Relaxed surfaces of MoC (Immm)

Miller indices refer to the conventional cell with roughly a = 2.9 Å, b = 2.8 Å, c = 20.3 Å. A slab's termination, or an adsorbate's site, needn't be the most stable one. Unless it was free, the lattice is the bulk crystal's, which may come from another functional.

A (001) slab (8 C and 8 Mo atoms), relaxed in PBEsol with the first 8 atoms held:
16
Lattice="2.853 0 0 0 2.8842 0 0 0 33.1796" pbc="T T F"
Mo 0 1.442 12.621
C 1.427 0 13.389
Mo 0 0 15.052
C 1.427 1.442 15.865
C 1.427 1.442 17.314
Mo 0 0 18.127
C 1.427 0 19.791
Mo 0 1.442 20.559
C 0 0 7.489
Mo 1.427 1.442 8.056
C 0 1.442 9.812
Mo 1.427 0 10.535
Mo 1.427 0 22.645
C 0 1.442 23.368
Mo 1.427 1.442 25.124
C 0 0 25.691

A (110) slab (24 C and 24 Mo atoms), relaxed in PBEsol:
48
Lattice="4.0569 0 0 -2.0284 10.0244 0 0 0 26.75" pbc="T T F"
C 3.365 2.322 7.232
Mo 1.299 2.343 7.557
C 1.19 4.324 7.98
Mo 3.208 4.127 8.27
C -0.981 6.857 8.422
Mo 1.072 6.266 8.479
C 1.515 0.685 9.026
Mo 3.638 1.436 9.213
Mo 2.227 8.652 9.429
C 0.275 9.63 9.516
C 3.054 3.252 10.225
Mo 1.043 3.994 10.235
Mo -0.897 6.152 10.434
C 1.151 6.96 10.419
C -0.13 0.729 11.317
Mo 1.901 1.533 11.255
Mo 0.138 8.56 11.421
C -1.886 9.346 11.466
C 1.023 3.196 12.301
Mo 3.056 3.969 12.294
Mo 1.141 6.083 12.416
C -0.895 6.865 12.442
C 1.96 0.704 13.287
Mo -0.052 1.525 13.297
Mo 2.212 8.499 13.453
C 0.201 9.32 13.463
C 3.056 3.16 14.308
Mo 1.02 3.941 14.334
C 1.138 6.829 14.449
Mo -0.895 6.055 14.456
C -0.01 0.679 15.284
Mo 2.023 1.465 15.329
C -1.766 9.296 15.433
Mo 0.26 8.491 15.495
C 1.01 3.064 16.331
Mo 3.058 3.872 16.316
Mo 1.118 6.03 16.515
C -0.894 6.773 16.525
C 1.886 0.395 17.234
Mo -0.066 1.373 17.321
Mo -1.478 8.589 17.537
C 0.646 9.34 17.724
C 3.141 3.167 18.328
Mo 1.089 3.758 18.271
Mo -1.047 5.898 18.48
C 0.971 5.701 18.77
Mo 0.862 7.681 19.193
C -1.204 7.702 19.518

A (105) slab (20 C and 20 Mo atoms), relaxed in PBEsol:
40
Lattice="2.853 0 0 1.4265 12.3483 0 0 0 25.3426" pbc="T T F"
C 2.853 3.359 7.648
Mo 2.853 9.877 7.711
Mo 1.427 4.781 8.136
C 1.427 11.41 8.087
C 2.853 0.427 8.156
Mo 2.853 7.189 8.222
Mo 1.427 2.026 8.411
C 1.427 8.668 8.733
C 2.853 5.154 9.724
Mo 2.853 11.834 9.857
C 2.853 2.284 10.086
Mo 2.853 9.08 10.331
Mo 1.427 6.611 10.468
C 2.853 0.974 10.664
Mo 1.427 3.807 10.706
C 1.427 10.559 10.942
C 2.853 6.851 12.085
Mo 1.427 1.219 12.281
C 2.853 4.026 12.375
Mo 2.853 10.785 12.542
Mo 1.427 8.3 12.801
C 2.853 2.711 12.967
Mo 1.427 5.517 13.062
C 1.427 12.234 13.258
C 2.853 8.526 14.401
Mo 1.427 2.93 14.637
C 2.853 5.763 14.678
Mo 1.427 0.126 14.875
Mo 1.427 10.005 15.012
C 2.853 4.452 15.257
Mo 1.427 7.251 15.486
C 2.853 1.583 15.619
C 2.853 10.417 16.61
Mo 1.427 4.711 16.932
Mo 1.427 11.897 17.121
Mo 1.427 1.956 17.207
C 2.853 6.31 17.186
C 2.853 7.675 17.256
Mo 1.427 9.208 17.631
C 2.853 3.378 17.694

A (107) slab (24 C and 24 Mo atoms), relaxed in PBEsol:
48
Lattice="2.853 0 0 1.4265 14.2265 0 0 0 26.6242" pbc="T T F"
Mo 2.853 5.709 7.413
C 1.427 7.087 7.81
Mo 2.853 3.041 8.292
C 1.427 13.456 8.319
Mo 1.427 0.7 8.594
C 1.427 4.546 8.558
Mo 2.853 7.797 9.205
C 1.427 10.695 9.286
Mo 2.853 12.275 9.293
C 1.427 9.364 9.545
C 2.853 1.298 10.11
Mo 2.853 5.206 10.102
C 1.427 6.746 10.513
Mo 1.427 2.839 10.629
C 1.427 12.772 10.916
Mo 2.853 9.995 11.168
Mo 1.427 0.132 11.295
C 1.427 11.578 11.704
Mo 2.853 7.321 12.033
C 2.853 3.336 12.183
C 1.427 8.879 12.424
Mo 1.427 4.881 12.65
C 2.853 0.599 12.909
Mo 2.853 12.054 13.269
Mo 1.427 2.173 13.355
C 1.427 13.628 13.715
Mo 2.853 9.346 13.974
C 2.853 5.347 14.201
C 1.427 10.891 14.441
Mo 1.427 6.906 14.591
C 2.853 2.648 14.92
Mo 2.853 14.094 15.329
Mo 1.427 4.231 15.456
C 2.853 1.455 15.708
Mo 2.853 11.387 15.995
C 2.853 7.481 16.111
Mo 1.427 9.021 16.522
C 1.427 12.929 16.514
C 2.853 4.863 17.079
Mo 1.427 1.952 17.331
C 2.853 3.531 17.338
Mo 1.427 6.43 17.419
Mo 2.853 13.526 18.03
C 2.853 9.68 18.067
C 2.853 0.77 18.306
Mo 1.427 11.186 18.332
C 2.853 7.14 18.815
Mo 1.427 8.518 19.212
